Relaxed structures: Zr4GaC3

One point defect at a time was put into Zr4GaC3: C vacancy (site 1 of 2); Zr vacancy (3-fold site); Ga-on-Zr antisite (6-fold site). The perfect cell has 48 atoms. Its lattice was held, and the atoms relaxed.

Zr4GaC3 (P63/mmc), relaxed in r2SCAN:
{"group": "P6_3/mmc", "cell": {"a": 3.348, "c": 24.831}, "sites": [["C", "2a", 0, 0, 0], ["C", "4f", "1/3", "2/3", 0.6119], ["Ga", "2c", "1/3", "2/3", 0.25], ["Zr", "4e", 0, 0, 0.1588], ["Zr", "4f", "1/3", "2/3", 0.0528]]}

Zr4GaC3 (P63/mmc), relaxed in PBEsol:
{"group": "P6_3/mmc", "cell": {"a": 3.318, "c": 24.67}, "sites": [["C", "2a", 0, 0, 0], ["C", "4f", "1/3", "2/3", 0.1115], ["Ga", "2d", "1/3", "2/3", 0.75], ["Zr", "4e", 0, 0, 0.1584], ["Zr", "4f", "1/3", "2/3", 0.5527]]}

A neutral C vacancy (site 1 of 2) in Zr4GaC3 (P63/mmc), 48-atom cell, relaxed in r2SCAN:
{"group": "P-31m", "cell": {"a": 5.798, "c": 24.831}, "sites": [["C", "1b", 0, 0, 0.5], ["C", "2c", "1/3", "2/3", 0], ["C", "2d", "1/3", "2/3", 0.5], ["C", "6k", 0, 0.3339, 0.6119], ["C", "6k", 0, 0.3358, 0.8892], ["Ga", "6k", 0, 0.3271, 0.2502], ["Zr", "2e", 0, 0, 0.1581], ["Zr", "2e", 0, 0, 0.3417], ["Zr", "4h", "1/3", "2/3", 0.1608], ["Zr", "4h", "1/3", "2/3", 0.341], ["Zr", "6k", 0, 0.3335, 0.4472], ["Zr", "6k", 0, 0.3472, 0.0555]]}

A neutral C vacancy (site 1 of 2) in Zr4GaC3 (P63/mmc), 48-atom cell, relaxed in PBEsol:
{"group": "P-31m", "cell": {"a": 5.746, "c": 24.67}, "sites": [["C", "1b", 0, 0, 0.5], ["C", "2c", "1/3", "2/3", 0], ["C", "2d", "1/3", "2/3", 0.5], ["C", "6k", 0, 0.3338, 0.6115], ["C", "6k", 0, 0.3356, 0.8896], ["Ga", "6k", 0, 0.3281, 0.2503], ["Zr", "2e", 0, 0, 0.1579], ["Zr", "2e", 0, 0, 0.342], ["Zr", "4h", "1/3", "2/3", 0.1602], ["Zr", "4h", "1/3", "2/3", 0.3415], ["Zr", "6k", 0, 0.3334, 0.4473], ["Zr", "6k", 0, 0.3457, 0.0552]]}

A neutral Zr vacancy (3-fold site) in Zr4GaC3 (P63/mmc), 48-atom cell, relaxed in r2SCAN:
{"group": "P31m", "cell": {"a": 5.798, "c": 24.831}, "sites": [["C", "1a", 0, 0, 0.0005], ["C", "1a", 0, 0, 0.498], ["C", "2b", "1/3", "2/3", 0.0029], ["C", "2b", "1/3", "2/3", 0.4978], ["C", "3c", 0, 0.3275, 0.609], ["C", "3c", 0, 0.3616, 0.8929], ["C", "3c", 0, 0.6664, 0.3866], ["C", "3c", 0, 0.6668, 0.1134], ["Ga", "3c", 0, 0.3301, 0.25], ["Ga", "3c", 0, 0.5518, 0.7483], ["Zr", "1a", 0, 0, 0.1596], ["Zr", "1a", 0, 0, 0.3401], ["Zr", "1a", 0, 0, 0.6603], ["Zr", "2b", "1/3", "2/3", 0.1604], ["Zr", "2b", "1/3", "2/3", 0.3396], ["Zr", "2b", "1/3", "2/3", 0.6546], ["Zr", "2b", "1/3", "2/3", 0.8447], ["Zr", "3c", 0, 0.3335, 0.4455], ["Zr", "3c", 0, 0.3354, 0.0539], ["Zr", "3c", 0, 0.6682, 0.5509], ["Zr", "3c", 0, 0.6724, 0.9471]]}

A neutral Zr vacancy (3-fold site) in Zr4GaC3 (P63/mmc), 48-atom cell, relaxed in PBEsol:
{"group": "P31m", "cell": {"a": 5.746, "c": 24.67}, "sites": [["C", "1a", 0, 0, 0.0001], ["C", "1a", 0, 0, 0.4983], ["C", "2b", "1/3", "2/3", 0.0021], ["C", "2b", "1/3", "2/3", 0.4983], ["C", "3c", 0, 0.3279, 0.6091], ["C", "3c", 0, 0.3589, 0.8924], ["C", "3c", 0, 0.6664, 0.3873], ["C", "3c", 0, 0.6669, 0.1126], ["Ga", "3c", 0, 0.3301, 0.25], ["Ga", "3c", 0, 0.5595, 0.7482], ["Zr", "1a", 0, 0, 0.1592], ["Zr", "1a", 0, 0, 0.3407], ["Zr", "1a", 0, 0, 0.6602], ["Zr", "2b", "1/3", "2/3", 0.1599], ["Zr", "2b", "1/3", "2/3", 0.3403], ["Zr", "2b", "1/3", "2/3", 0.6547], ["Zr", "2b", "1/3", "2/3", 0.8446], ["Zr", "3c", 0, 0.3334, 0.4459], ["Zr", "3c", 0, 0.335, 0.0539], ["Zr", "3c", 0, 0.6679, 0.5511], ["Zr", "3c", 0, 0.6718, 0.9473]]}

A neutral Ga-on-Zr antisite (6-fold site) in Zr4GaC3 (P63/mmc), 48-atom cell, relaxed in r2SCAN:
{"group": "P31m", "cell": {"a": 5.798, "c": 24.831}, "sites": [["C", "1a", 0, 0, 0.1103], ["C", "1a", 0, 0, 0.3878], ["C", "2b", "1/3", "2/3", 0.1112], ["C", "2b", "1/3", "2/3", 0.3877], ["C", "3c", 0, 0.3334, 0.4997], ["C", "3c", 0, 0.3335, 0.9988], ["C", "3c", 0, 0.6566, 0.8869], ["C", "3c", 0, 0.6667, 0.6116], ["Ga", "1a", 0, 0, 0.7496], ["Ga", "1a", 0, 0, 0.9554], ["Ga", "2b", "1/3", "2/3", 0.7506], ["Ga", "3c", 0, 0.6667, 0.2495], ["Zr", "1a", 0, 0, 0.5527], ["Zr", "2b", "1/3", "2/3", 0.5527], ["Zr", "2b", "1/3", "2/3", 0.9479], ["Zr", "3c", 0, 0.3271, 0.8436], ["Zr", "3c", 0, 0.3331, 0.1585], ["Zr", "3c", 0, 0.3333, 0.3409], ["Zr", "3c", 0, 0.3336, 0.6587], ["Zr", "3c", 0, 0.6667, 0.447], ["Zr", "3c", 0, 0.6671, 0.0528]]}

A neutral Ga-on-Zr antisite (6-fold site) in Zr4GaC3 (P63/mmc), 48-atom cell, relaxed in PBEsol:
{"group": "P31m", "cell": {"a": 5.746, "c": 24.67}, "sites": [["C", "1a", 0, 0, 0.1099], ["C", "1a", 0, 0, 0.3883], ["C", "2b", "1/3", "2/3", 0.1108], ["C", "2b", "1/3", "2/3", 0.3883], ["C", "3c", 0, 0.3334, 0.4999], ["C", "3c", 0, 0.334, 0.9988], ["C", "3c", 0, 0.6583, 0.8876], ["C", "3c", 0, 0.6667, 0.6114], ["Ga", "1a", 0, 0, 0.7497], ["Ga", "1a", 0, 0, 0.9529], ["Ga", "2b", "1/3", "2/3", 0.7507], ["Ga", "3c", 0, 0.6669, 0.2495], ["Zr", "1a", 0, 0, 0.5527], ["Zr", "2b", "1/3", "2/3", 0.5527], ["Zr", "2b", "1/3", "2/3", 0.9479], ["Zr", "3c", 0, 0.3275, 0.8438], ["Zr", "3c", 0, 0.3331, 0.1579], ["Zr", "3c", 0, 0.3333, 0.3414], ["Zr", "3c", 0, 0.3336, 0.6585], ["Zr", "3c", 0, 0.6667, 0.4472], ["Zr", "3c", 0, 0.6675, 0.0523]]}
